Relaxed structures: C2/c SrGa4O7(100) on I41/amd ScPO4(110)

1 cell of SrGa4O7(100) on 2 of ScPO4(110), with [001] along [001]; the film is strained by +1.6% and +0.7% in the plane and −0.8% along its normal. The learned potential PET-MAD placed the film on the substrate, for up to three pairs of terminations. DFT then relaxed up to 6 Å on each side of the interface, with the rest of the substrate held and the rest of the film rigid, and the same atoms of each slab alone.

The interface (24 Ga, 106 O, 16 P, 16 Sc and 6 Sr atoms), relaxed in r2SCAN+rVV10:
168
Lattice="3.0715 4.9168 0 -7.8709 4.9168 0 0 0 50.4" pbc="T T F"
O -1.218 1.14 6.576
O -1.169 3.771 6.568
O -3.618 6.057 6.576
O -3.569 8.688 6.568
P -1.2 2.458 7.359
P -3.599 7.375 7.359
Sc -5.137 4.914 7.594
Sc 0.334 4.914 7.594
O -2.478 2.186 8.247
O -4.878 7.103 8.247
O 0.07 2.737 8.258
O -2.33 7.654 8.258
O -3.646 4.567 8.988
O 1.826 4.567 8.988
O -6.631 5.27 8.981
O -1.16 5.27 8.981
P -0.001 0 9.819
Sc -3.936 2.459 9.77
Sc 1.536 2.459 9.77
P -2.401 4.917 9.819
O -2.218 3.644 10.647
O -4.617 8.561 10.647
O -0.18 1.271 10.652
O -2.58 6.188 10.652
O -4.946 3.646 11.278
O 0.525 3.646 11.278
O -5.322 6.186 11.276
O 0.149 6.186 11.276
Sc -1.2 2.458 12.121
P -5.135 4.917 12.121
P 0.336 4.917 12.121
Sc -3.599 7.375 12.121
O -6.362 4.537 12.96
O -0.89 4.537 12.96
O -3.909 5.297 12.96
O 1.562 5.297 12.96
O 0.31 2.078 13.602
O -2.709 2.838 13.602
O -2.09 6.995 13.602
O -5.109 7.755 13.602
Sc 0 0 14.441
P -3.935 2.458 14.441
P 1.536 2.458 14.441
Sc -2.4 4.917 14.441
O -4.132 3.727 15.28
O 1.339 3.727 15.28
O -6.139 6.107 15.28
O -0.668 6.107 15.28
O -1.004 1.19 15.922
O -1.396 3.727 15.922
O -3.403 6.107 15.922
O -3.796 8.644 15.922
P -1.2 2.458 16.761
Sc -5.135 4.917 16.761
Sc 0.336 4.917 16.761
P -3.599 7.375 16.761
O -2.426 2.078 17.6
O 0.026 2.838 17.6
O -4.826 6.995 17.6
O -2.373 7.755 17.6
O -3.626 4.537 18.243
O 1.845 4.537 18.243
O -6.645 5.297 18.243
O -1.173 5.297 18.243
P 0 0 19.081
Sc -3.935 2.458 19.081
Sc 1.536 2.458 19.081
P -2.4 4.917 19.081
O -0.196 1.28 19.913
O -2.206 3.644 19.917
O -2.597 6.19 19.918
O -4.601 8.567 19.935
O 0.076 6.203 20.541
O -4.891 3.63 20.595
O 0.496 3.643 20.571
O -5.298 6.168 20.568
Sc -1.24 2.475 21.41
P -5.073 4.914 21.422
P 0.271 4.932 21.38
Sc -3.54 7.354 21.425
O 1.532 5.348 22.148
O -0.935 4.547 22.243
O -6.294 4.519 22.273
O -3.854 5.315 22.27
O -5.135 7.734 22.832
O 0.306 1.923 22.936
O -2.648 2.856 22.939
O -2.124 7.066 23.01
Sc 3.013 4.823 23.483
P 1.493 2.523 23.72
P -3.893 2.499 23.82
Sc -2.382 4.974 23.865
O 1.098 3.878 24.25
O -0.639 6.073 24.528
O -3.977 3.775 24.654
O -5.954 6.443 24.798
O -4.541 9.434 25.396
O -3.204 6.625 26.087
O -1.567 4.479 26.394
Sr 0.896 4.824 26.438
Ga -6.739 6.019 26.491
Ga -4.133 8.058 26.539
O -0.515 1.779 26.811
O -0.225 6.888 27.019
Ga -1.838 6.154 27.154
Ga -1.843 2.936 27.265
O -5.759 7.512 27.37
O -6.336 4.492 27.548
O -2.009 3.138 29.108
O -1.739 6.198 29.078
Ga 1.705 2.851 29.214
O 0.642 4.346 29.449
Ga -6.326 4.471 29.39
Ga -3.663 2.634 29.849
Ga -1.134 4.589 29.87
O -4.683 4.11 30.045
O -6.694 6.198 29.984
O -4.575 8.274 30.014
Sr -0.85 0.562 31.425
O -2.018 4.722 31.431
Sr -4.22 6.068 31.433
O 0.019 6.822 31.425
O -6.194 5.454 32.905
O -5.355 8.366 32.907
O -0.386 2.475 32.957
Ga -1.489 3.903 32.972
Ga -0.929 6.961 32.976
O -2.696 7.324 32.976
Ga 1.31 2.233 33.57
Ga -3.664 8.747 33.576
O -3.093 3.461 33.857
O -0.625 5.33 33.867
O -6.293 7.102 35.421
O -3.823 8.971 35.431
Ga -3.252 3.686 35.712
Ga -0.354 5.284 35.718
O 1.344 5.042 36.329
O -4.217 5.112 36.309
Ga -5.986 5.47 36.311
Ga -5.429 8.529 36.315
O -1.561 4.068 36.38
O -0.722 6.98 36.382
Sr -1.266 2.039 37.863
O -6.935 5.61 37.861
Sr -2.695 6.367 37.855
O -4.897 7.71 37.855
O -5.18 3.49 38.993
O -2.299 4.293 39.341
Ga -6.296 4.839 39.373
O -0.173 6.289 39.354
Ga -5.769 7.849 39.453
O 0.326 3.28 39.624
Ga -3.623 3.13 39.812
Ga -0.683 4.709 40.136
O -5.442 6.212 40.34
O -4.703 9.145 40.298
O -3.783 3.131 41.628
O -1.474 1.078 42.074
Ga 2.832 4.627 42.078
O -1.032 4.916 42.091
Ga -5.276 6.303 42.247
Ga -0.063 6.542 42.538
Ga -2.87 4.379 42.74
O -5.765 8.027 42.71
O -6.754 5.465 42.932
O -3.649 5.941 42.896
Sr -0.131 2.644 43.35
O -2.557 2.908 43.829

The strained slab of C2/c SrGa4O7(100) alone (24 Ga, 42 O and 6 Sr atoms), relaxed in r2SCAN+rVV10:
72
Lattice="3.0715 4.9168 0 -7.8709 4.9168 0 0 0 32" pbc="T T F"
O -4.372 9.534 6.819
Sr 1.072 4.867 7.289
O -3.239 2.055 7.71
O -3.27 6.506 7.746
O -1.165 4.411 7.923
Ga -4.053 8.066 7.908
Ga -6.864 5.896 8.12
Ga -1.644 6.134 8.396
O -0.655 1.525 8.565
Ga -1.883 2.894 8.569
O -5.89 7.518 8.555
O -6.209 4.389 9.022
O -2.211 3.296 10.348
O -1.482 6.234 10.302
Ga 1.629 2.816 10.511
Ga -6.365 4.387 10.84
O 0.621 4.248 11.008
Ga -1.154 4.598 11.192
Ga -3.687 2.682 11.273
O -6.752 6.148 11.28
O -4.625 8.146 11.302
O -4.805 4.032 11.649
Sr -0.857 0.562 12.781
O -2.025 4.722 12.788
Sr -4.227 6.068 12.79
O 0.012 6.822 12.781
O -0.393 2.476 14.313
Ga -1.496 3.903 14.329
O -6.201 5.454 14.262
Ga -0.936 6.962 14.332
O -2.703 7.324 14.332
O -5.362 8.367 14.264
Ga 1.303 2.233 14.926
Ga -3.671 8.748 14.932
O -3.1 3.462 15.213
O -0.632 5.331 15.223
O -6.3 7.103 16.777
O -3.83 8.971 16.787
Ga -3.259 3.687 17.068
Ga -0.361 5.285 17.075
O -1.568 4.069 17.736
O 1.337 5.043 17.685
O -4.224 5.113 17.666
Ga -5.993 5.47 17.667
O -0.729 6.98 17.738
Ga -5.436 8.529 17.671
Sr -1.273 2.039 19.22
O -6.942 5.61 19.218
Sr -2.702 6.367 19.211
O -4.905 7.71 19.211
O -5.187 3.491 20.349
O -2.307 4.294 20.697
Ga -6.304 4.839 20.729
O -0.18 6.289 20.71
Ga -5.776 7.85 20.809
O 0.319 3.281 20.98
Ga -3.63 3.13 21.168
Ga -0.69 4.709 21.493
O -5.45 6.212 21.696
O -4.71 9.145 21.654
O -3.79 3.132 22.984
O -1.481 1.079 23.43
Ga 2.824 4.628 23.434
O -1.039 4.917 23.447
Ga -5.283 6.304 23.603
Ga -0.07 6.543 23.895
Ga -2.877 4.379 24.096
O -5.772 8.027 24.066
O -6.761 5.465 24.288
O -3.656 5.942 24.252
Sr -0.138 2.644 24.707
O -2.564 2.909 25.185

The interface (24 Ga, 106 O, 16 P, 16 Sc and 6 Sr atoms), relaxed in r2SCAN+rVV10:
168
Lattice="3.0715 4.9168 0 -7.8709 4.9168 0 0 0 50.4" pbc="T T F"
O -1.218 1.14 6.789
O -1.169 3.771 6.78
O -3.618 6.057 6.789
O -3.569 8.688 6.78
P -1.2 2.458 7.572
P -3.599 7.375 7.572
Sc -5.137 4.914 7.807
Sc 0.334 4.914 7.807
O -2.478 2.186 8.459
O 0.07 2.737 8.471
O -4.878 7.103 8.459
O -2.33 7.654 8.471
O -3.646 4.567 9.201
O 1.826 4.567 9.201
O -6.631 5.27 9.194
O -1.16 5.27 9.194
P -0.001 0 10.032
Sc -3.936 2.459 9.982
Sc 1.536 2.459 9.982
P -2.401 4.917 10.032
O -0.18 1.271 10.865
O -2.218 3.644 10.86
O -2.58 6.188 10.865
O -4.617 8.561 10.86
O -4.946 3.646 11.49
O 0.525 3.646 11.49
O -5.322 6.186 11.489
O 0.149 6.186 11.489
Sc -1.2 2.458 12.334
P -5.135 4.917 12.334
P 0.336 4.917 12.334
Sc -3.599 7.375 12.334
O -6.362 4.537 13.172
O -0.89 4.537 13.172
O -3.909 5.297 13.172
O 1.562 5.297 13.172
O 0.31 2.078 13.815
O -2.709 2.838 13.815
O -2.09 6.995 13.815
O -5.109 7.755 13.815
Sc 0 0 14.654
P -3.935 2.458 14.654
P 1.536 2.458 14.654
Sc -2.4 4.917 14.654
O -4.132 3.727 15.492
O 1.339 3.727 15.492
O -6.139 6.107 15.492
O -0.668 6.107 15.492
O -1.004 1.19 16.135
O -1.396 3.727 16.135
O -3.403 6.107 16.135
O -3.796 8.644 16.135
P -1.2 2.458 16.974
Sc -5.135 4.917 16.974
Sc 0.336 4.917 16.974
P -3.599 7.375 16.974
O -2.426 2.078 17.813
O 0.026 2.838 17.813
O -4.826 6.995 17.813
O -2.373 7.755 17.813
O -3.626 4.537 18.455
O 1.845 4.537 18.455
O -6.645 5.297 18.455
O -1.173 5.297 18.455
P 0 0 19.294
Sc -3.935 2.458 19.294
Sc 1.536 2.458 19.294
P -2.4 4.917 19.294
O -0.198 1.27 20.144
O -2.202 3.641 20.126
O -2.584 6.184 20.136
O -4.603 8.556 20.126
O -4.914 3.624 20.816
O 0.522 3.655 20.793
O -5.314 6.164 20.755
O 0.122 6.2 20.767
Sc -1.226 2.5 21.617
P -5.125 4.916 21.634
P 0.28 4.932 21.609
Sc -3.554 7.35 21.618
O -6.394 4.542 22.433
O -0.933 4.55 22.452
O -3.912 5.311 22.487
O 1.51 5.338 22.458
O -5.109 7.777 22.971
O -2.692 2.868 23.085
O 0.293 2.106 23.185
O -2.131 6.997 23.209
Sc 2.929 4.946 23.797
P -6.255 7.356 23.911
P -3.916 2.487 23.976
Sc -2.385 4.859 24.102
O -5.913 5.987 24.596
O -0.51 6.09 24.71
O -4.064 3.737 24.822
O 1.604 3.623 24.864
O -0.396 0.98 25.831
O -1.223 3.918 25.765
O -2.804 6.016 26.063
Ga -6.538 5.648 26.321
Ga -1.395 2.342 26.643
Ga -1.027 5.571 26.617
Ga -3.756 7.176 26.957
O -6.166 4.005 27.052
O -3.123 2.129 27.157
O -5.579 6.936 27.168
O -0.989 2.186 28.539
O -0.879 5.234 28.526
Ga -5.499 3.774 28.829
Ga -5.649 7.035 29.013
O -3.719 7.27 28.988
Ga -2.893 1.842 29.167
Ga -0.436 3.718 29.428
O -3.941 3.348 29.556
O -5.967 5.366 29.627
O 1.381 3.522 29.662
O -1.341 4.053 30.93
Sr 2.912 4.83 30.938
Sr -3.514 5.444 30.93
O 0.737 6.218 30.936
O -5.467 4.818 32.412
O -4.645 7.704 32.41
O 0.301 1.833 32.48
Ga -0.8 3.263 32.481
Ga -0.232 6.334 32.477
O -1.998 6.699 32.462
Ga -5.866 6.505 33.081
Ga -2.96 8.118 33.075
O -2.399 2.821 33.371
O 0.076 4.699 33.362
O -5.596 6.46 34.936
O -3.12 8.337 34.926
Ga -2.559 3.044 35.223
Ga 0.347 4.655 35.216
O 2.052 4.413 35.814
O -3.521 4.463 35.833
Ga -5.288 4.823 35.819
Ga -4.722 7.897 35.815
O -0.874 3.457 35.886
O -0.051 6.343 35.885
Sr -0.56 1.415 37.359
O -6.258 4.941 37.36
Sr -2.004 5.718 37.368
O -4.18 7.106 37.366
O -1.691 3.675 38.84
O 0.559 5.706 38.842
O 0.986 2.696 38.864
Ga -5.634 4.205 38.881
Ga -5.127 7.316 38.883
O -1.52 7.675 38.874
Ga -0.011 4.087 39.547
Ga -2.903 2.469 39.553
O -4.798 5.677 39.776
O -4.175 8.706 39.785
O -3.077 2.368 41.371
O -0.02 3.879 41.366
Ga -4.417 5.709 41.577
Ga -4.304 9.057 41.587
O -0.569 0.506 42.229
O -2.791 5.318 42.202
O -5.77 4.724 42.341
O -4.593 7.405 42.342
Ga -1.37 4.26 42.586
Ga 0.928 6.244 42.596
Sr 0.884 2.304 42.987
Sr -1.822 7.406 42.983
O -1.472 2.75 43.605
O -0.39 5.486 43.604

The strained slab of C2/c SrGa4O7(100) alone (24 Ga, 42 O and 6 Sr atoms), relaxed in r2SCAN+rVV10:
72
Lattice="3.0715 4.9168 0 -7.8709 4.9168 0 0 0 30.72" pbc="T T F"
O -0.452 0.811 6.605
O -0.309 3.8 6.775
O -2.665 5.609 6.81
O -3.092 2.119 6.865
Ga -6.69 5.422 6.996
Ga -1.341 2.378 7.091
Ga -0.851 5.469 7.127
O -2.973 8.69 7.45
O -5.471 6.71 7.481
Ga -3.604 6.895 7.457
O -1.242 2.394 9.077
O -0.755 5.504 9.098
Ga -5.572 3.736 9.293
Ga -5.691 7.047 9.335
O -3.778 7.232 9.5
Ga -2.874 1.983 9.863
Ga -0.45 3.871 9.889
O -6.142 5.369 9.939
O -3.991 3.444 10.043
O 1.362 3.511 10.08
O -1.347 4.051 11.475
Sr 2.907 4.827 11.484
Sr -3.52 5.441 11.475
O 0.731 6.216 11.482
O 0.295 1.831 13.026
Ga -0.805 3.26 13.027
O -5.472 4.815 12.958
Ga -0.237 6.332 13.023
O -2.004 6.697 13.007
O -4.651 7.701 12.956
Ga -5.872 6.502 13.626
Ga -2.965 8.115 13.62
O -2.405 2.818 13.917
O 0.07 4.697 13.907
O -5.601 6.458 15.481
O -3.125 8.335 15.471
Ga -2.565 3.042 15.768
Ga 0.342 4.653 15.762
O -0.88 3.455 16.432
O 2.047 4.411 16.36
O -3.527 4.461 16.379
Ga -5.294 4.821 16.365
O -0.057 6.34 16.43
Ga -4.727 7.895 16.361
Sr -0.565 1.413 17.905
O -6.263 4.939 17.905
Sr -2.01 5.715 17.913
O -4.185 7.104 17.912
O 0.981 2.694 19.409
O -1.696 3.672 19.385
Ga -5.639 4.202 19.427
O 0.554 5.703 19.387
Ga -5.133 7.314 19.428
O -1.526 7.672 19.42
Ga -2.908 2.467 20.098
Ga -0.016 4.084 20.093
O -4.803 5.675 20.321
O -4.18 8.703 20.331
O -3.083 2.366 21.917
O -0.025 3.876 21.912
Ga -4.423 5.706 22.123
Ga -4.31 9.054 22.133
O -2.796 5.316 22.748
O -0.574 0.504 22.775
O -5.776 4.722 22.886
O -4.599 7.403 22.888
Ga -1.375 4.257 23.132
Ga 0.922 6.241 23.141
Sr 0.879 2.301 23.532
Sr -1.827 7.403 23.528
O -0.396 5.483 24.149
O -1.477 2.747 24.151

The interface (24 Ga, 106 O, 16 P, 16 Sc and 6 Sr atoms), relaxed in r2SCAN+rVV10:
168
Lattice="3.0715 4.9168 0 -7.8709 4.9168 0 0 0 50.4" pbc="T T F"
O -1.218 1.14 6.54
O -1.169 3.771 6.531
O -3.618 6.057 6.54
O -3.569 8.688 6.531
P -1.2 2.458 7.323
P -3.599 7.375 7.323
Sc -5.137 4.914 7.558
Sc 0.334 4.914 7.558
O -2.478 2.186 8.21
O 0.07 2.737 8.222
O -4.878 7.103 8.21
O -2.33 7.654 8.222
O -6.631 5.27 8.945
O -1.16 5.27 8.945
O -3.646 4.567 8.952
O 1.826 4.567 8.952
Sc -3.936 2.459 9.733
Sc 1.536 2.459 9.733
P -0.001 0 9.783
P -2.401 4.917 9.783
O -0.18 1.271 10.616
O -2.218 3.644 10.611
O -2.58 6.188 10.616
O -4.617 8.561 10.611
O -4.946 3.646 11.241
O 0.525 3.646 11.241
O -5.322 6.186 11.239
O 0.149 6.186 11.239
Sc -1.2 2.458 12.085
P -5.135 4.917 12.085
P 0.336 4.917 12.085
Sc -3.599 7.375 12.085
O -6.362 4.537 12.923
O -0.89 4.537 12.923
O -3.909 5.297 12.923
O 1.562 5.297 12.923
O 0.31 2.078 13.566
O -2.709 2.838 13.566
O -2.09 6.995 13.566
O -5.109 7.755 13.566
Sc 0 0 14.405
P -3.935 2.458 14.405
P 1.536 2.458 14.405
Sc -2.4 4.917 14.405
O -4.132 3.727 15.243
O 1.339 3.727 15.243
O -6.139 6.107 15.243
O -0.668 6.107 15.243
O -1.004 1.19 15.886
O -1.396 3.727 15.886
O -3.403 6.107 15.886
O -3.796 8.644 15.886
P -1.2 2.458 16.725
Sc -5.135 4.917 16.725
Sc 0.336 4.917 16.725
P -3.599 7.375 16.725
O -2.426 2.078 17.563
O 0.026 2.838 17.563
O -4.826 6.995 17.563
O -2.373 7.755 17.563
O -3.626 4.537 18.206
O 1.845 4.537 18.206
O -6.645 5.297 18.206
O -1.173 5.297 18.206
P 0 0 19.045
Sc -3.935 2.458 19.045
Sc 1.536 2.458 19.045
P -2.4 4.917 19.045
O -0.196 1.274 19.889
O -2.205 3.644 19.881
O -2.592 6.189 19.88
O -4.605 8.563 19.891
O -4.941 3.634 20.535
O 0.549 3.652 20.528
O -5.34 6.183 20.523
O 0.136 6.2 20.541
Sc -1.217 2.506 21.375
P -5.117 4.915 21.362
P 0.33 4.921 21.364
Sc -3.587 7.324 21.379
O -6.375 4.543 22.192
O -0.881 4.519 22.201
O -3.906 5.302 22.198
O 1.583 5.314 22.191
O -2.155 6.945 22.847
O -2.685 2.893 22.856
O -5.069 7.706 22.946
O 0.272 2.167 22.969
Sc -7.854 4.938 23.5
P -0.898 7.387 23.662
P 1.542 2.497 23.82
Sc -2.342 4.839 23.836
O -0.567 6.069 24.345
O -4.303 3.778 24.364
O 1.519 3.823 24.61
O -6.283 6.115 24.649
O -2.202 4.524 25.812
Sr -4.932 5.028 26.523
Sr 0.264 5.113 26.513
O -0.826 7.3 26.587
Ga -2.545 3.467 27.379
O 1.386 3.171 27.622
O -7.129 5.059 27.556
O -3.771 6.994 27.612
O -1.407 2.074 27.65
Ga -1.982 6.869 27.91
Ga 0.295 1.821 28.2
Ga -4.784 8.414 28.201
O -1.64 5.052 28.437
O -4.259 3.575 28.645
O 0.567 1.833 30.058
O -4.867 8.646 30.063
Ga -1.384 4.986 30.311
Ga -4.289 3.49 30.474
Ga 1.39 3.295 30.945
O 0.316 4.747 30.915
O -1.784 6.706 30.912
Ga -7.066 5.137 30.98
O -2.586 3.848 31.098
O -5.32 4.79 31.197
O -0.141 0.397 32.512
Sr -2.314 1.787 32.512
Sr -3.759 6.09 32.521
O -5.934 7.479 32.519
O -0.798 3.043 34.044
O -3.445 4.047 33.992
O -1.195 6.078 33.995
Ga 0.968 2.678 34.059
O -3.299 8.01 34.063
Ga -4.399 9.44 34.063
Ga -1.76 4.461 34.657
Ga -1.595 7.765 34.663
O -6.596 5.959 34.944
O 1.872 4.081 34.954
O -4.396 2.804 36.518
O -1.92 4.681 36.508
Ga 1.712 4.304 36.805
Ga -6.324 5.915 36.799
Ga -3.522 4.24 37.398
O -4.619 5.673 37.396
O 0.75 5.723 37.416
Ga -1.017 6.083 37.402
O 1.149 2.686 37.467
O -7.545 4.717 37.469
O -2.98 3.45 38.949
O -1.986 6.201 38.942
Sr -4.159 7.592 38.942
Sr -0.804 2.061 38.95
O -5.69 3.997 40.351
O -0.336 4.065 40.386
Ga -3.876 3.644 40.536
O -6.058 7.055 40.471
Ga -1.448 5.528 40.568
O 2.516 5.198 40.928
Ga 1.249 3.768 41.133
Ga -6.514 5.382 41.087
O -0.503 6.929 41.33
O -3.082 5.117 41.351
O -6.722 5.718 42.94
Ga -0.717 0.611 42.98
O 1.729 3.73 42.972
Ga -2.986 5.13 43.344
Ga -0.399 6.954 43.303
Ga -5.503 7 43.438
O -1.232 5.385 43.546
O -1.661 1.885 43.639
O -4.014 3.704 43.649
O -3.879 6.687 43.857

The strained slab of C2/c SrGa4O7(100) alone (24 Ga, 42 O and 6 Sr atoms), relaxed in r2SCAN+rVV10:
72
Lattice="3.0715 4.9168 0 -7.8709 4.9168 0 0 0 30.72" pbc="T T F"
O -2.838 4.833 6.542
O -0.786 6.973 6.544
Sr 0.657 5.081 7.217
Sr -5.176 5.303 7.207
Ga -2.127 6.241 7.542
Ga -2.91 3.314 7.551
O -1.471 2.276 7.938
O 1.508 2.828 7.864
O -7.573 5.086 7.862
O -3.692 7.088 7.905
Ga 0.128 1.874 8.621
Ga -4.751 8.339 8.61
O -4.248 3.717 8.784
O -1.186 5.217 8.781
O 0.484 1.879 10.427
O -4.894 8.655 10.417
Ga -4.241 3.518 10.603
Ga -1.354 5.134 10.601
Ga 1.352 3.337 11.31
O -2.572 3.945 11.315
O 0.333 4.8 11.278
O -5.279 4.883 11.293
Ga -7.041 5.153 11.309
O -1.704 6.819 11.317
O -0.132 0.406 12.824
Sr -2.305 1.796 12.824
Sr -3.75 6.099 12.832
O -5.925 7.487 12.83
O -3.437 4.056 14.304
O -1.187 6.087 14.306
Ga 0.977 2.687 14.371
O -0.789 3.052 14.356
O -3.29 8.019 14.374
Ga -4.39 9.448 14.375
Ga -1.751 4.47 14.968
Ga -1.586 7.774 14.975
O 1.881 4.09 15.265
O -6.587 5.968 15.256
O -4.387 2.813 16.829
O -1.911 4.69 16.82
Ga 1.721 4.313 17.117
Ga -6.315 5.924 17.11
Ga -3.513 4.249 17.709
O -4.61 5.683 17.708
O 0.759 5.733 17.727
Ga -1.008 6.092 17.713
O 1.158 2.695 17.779
O -7.536 4.726 17.78
Sr -0.796 2.07 19.262
O -2.971 3.459 19.26
O -1.977 6.21 19.254
Sr -4.15 7.601 19.253
O -5.681 4.006 20.662
O -0.328 4.074 20.697
Ga -3.868 3.654 20.848
O -6.049 7.064 20.782
Ga -1.439 5.537 20.88
O 2.525 5.207 21.24
Ga 1.258 3.777 21.444
Ga -6.505 5.391 21.398
O -0.495 6.938 21.641
O -3.073 5.125 21.662
Ga -0.708 0.62 23.291
O 1.738 3.739 23.284
O -6.713 5.726 23.252
Ga -0.39 6.963 23.614
Ga -2.977 5.139 23.656
Ga -5.494 7.009 23.749
O -1.223 5.394 23.858
O -1.653 1.894 23.95
O -4.005 3.713 23.961
O -3.87 6.696 24.169
